Relaxed structures: MgBr2 on GaGeTe

In the stack, the two sheets are strained by up to about 3% to share a cell.

The stack (Br26Ga24Ge24Mg13Te24), relaxed in r2SCAN+rVV10:
111
Lattice="13.907 0 0 6.9535 12.0438 0 0 0 28.8727" pbc="T T F"
Te 2.318 0 6.967
Te 9.272 0 6.967
Te 5.796 2.007 6.965
Te 12.749 2.008 6.968
Te 2.318 4.014 6.966
Te 9.272 4.016 6.965
Te 5.794 6.022 6.964
Te 12.748 6.023 6.967
Te 9.271 8.03 6.966
Te 16.225 8.029 6.967
Te 5.794 10.037 6.967
Te 12.749 10.037 6.968
Ga 4.636 0.001 8.243
Ga 11.59 0.001 8.244
Ga 1.159 2.007 8.244
Ga 8.113 2.009 8.242
Ga 4.637 4.014 8.241
Ga 11.589 4.015 8.243
Ga 8.112 6.022 8.241
Ga 15.066 6.021 8.243
Ga 4.636 8.028 8.242
Ga 11.588 8.03 8.243
Ga 8.111 10.037 8.243
Ga 15.067 10.037 8.243
Ge 4.637 0.001 10.671
Ge 11.59 0 10.673
Ge 1.16 2.007 10.673
Ge 8.115 2.011 10.67
Ge 4.639 4.013 10.669
Ge 11.589 4.016 10.672
Ge 8.11 6.023 10.669
Ge 15.067 6.019 10.671
Ge 4.636 8.026 10.67
Ge 11.587 8.03 10.671
Ge 8.11 10.036 10.672
Ge 15.067 10.036 10.672
Ge 0 0 11.486
Ge 6.957 0.004 11.478
Ge 3.48 2.009 11.483
Ge 10.431 2.009 11.484
Ge 6.955 4.017 11.483
Ge 13.906 4.013 11.484
Ge 3.479 6.017 11.481
Ge 10.425 6.023 11.481
Ge 6.952 8.027 11.483
Ge 13.906 8.027 11.476
Ge 10.428 10.039 11.479
Ge 17.387 10.033 11.48
Ga 0 0 13.915
Ga 6.959 0.005 13.902
Ga 3.479 2.01 13.911
Ga 10.432 2.01 13.912
Ga 6.956 4.017 13.91
Ga 13.906 4.012 13.912
Ga 3.48 6.015 13.908
Ga 10.424 6.023 13.908
Ga 6.95 8.027 13.911
Ga 13.906 8.026 13.899
Ga 10.426 10.04 13.905
Ga 17.388 10.033 13.907
Te 2.323 0.008 15.191
Te 5.805 2.011 15.187
Te 12.746 2.006 15.2
Te 9.27 4.017 15.195
Te 16.221 4.013 15.193
Te 5.794 6.018 15.197
Te 12.736 6.024 15.176
Te 9.267 8.038 15.185
Te 16.222 8.018 15.171
Te 5.797 10.031 15.195
Te 12.752 10.041 15.159
Te 16.233 12.037 15.179
Br 8.315 0.487 18.903
Br 4.566 1.393 18.884
Br 14.755 2.323 18.878
Br 11.013 3.248 18.88
Br 7.26 4.18 18.869
Br 3.525 5.128 18.875
Br 13.711 6.034 18.913
Br 9.952 6.934 18.888
Br 6.192 7.9 18.876
Br 16.363 8.849 18.916
Br 12.607 9.739 18.936
Br 8.856 10.656 18.881
Br 19.02 11.609 18.886
Mg 0.301 0.169 20.388
Mg 10.471 1.098 20.392
Mg 6.715 2.029 20.369
Mg 2.992 2.955 20.369
Mg 13.146 3.855 20.39
Mg 9.409 4.781 20.392
Mg 5.652 5.726 20.363
Mg 15.834 6.68 20.401
Mg 12.08 7.574 20.378
Mg 8.343 8.505 20.361
Mg 18.503 9.447 20.4
Mg 14.763 10.374 20.408
Mg 10.972 11.287 20.401
Br 2.438 0.793 21.879
Br 12.612 1.709 21.886
Br 8.864 2.64 21.878
Br 5.125 3.567 21.864
Br 15.302 4.489 21.87
Br 11.55 5.409 21.877
Br 7.793 6.343 21.857
Br 17.972 7.275 21.881
Br 14.221 8.2 21.892
Br 10.462 9.115 21.879
Br 6.732 10.052 21.874
Br 16.899 10.992 21.897
Br 13.136 11.917 21.88
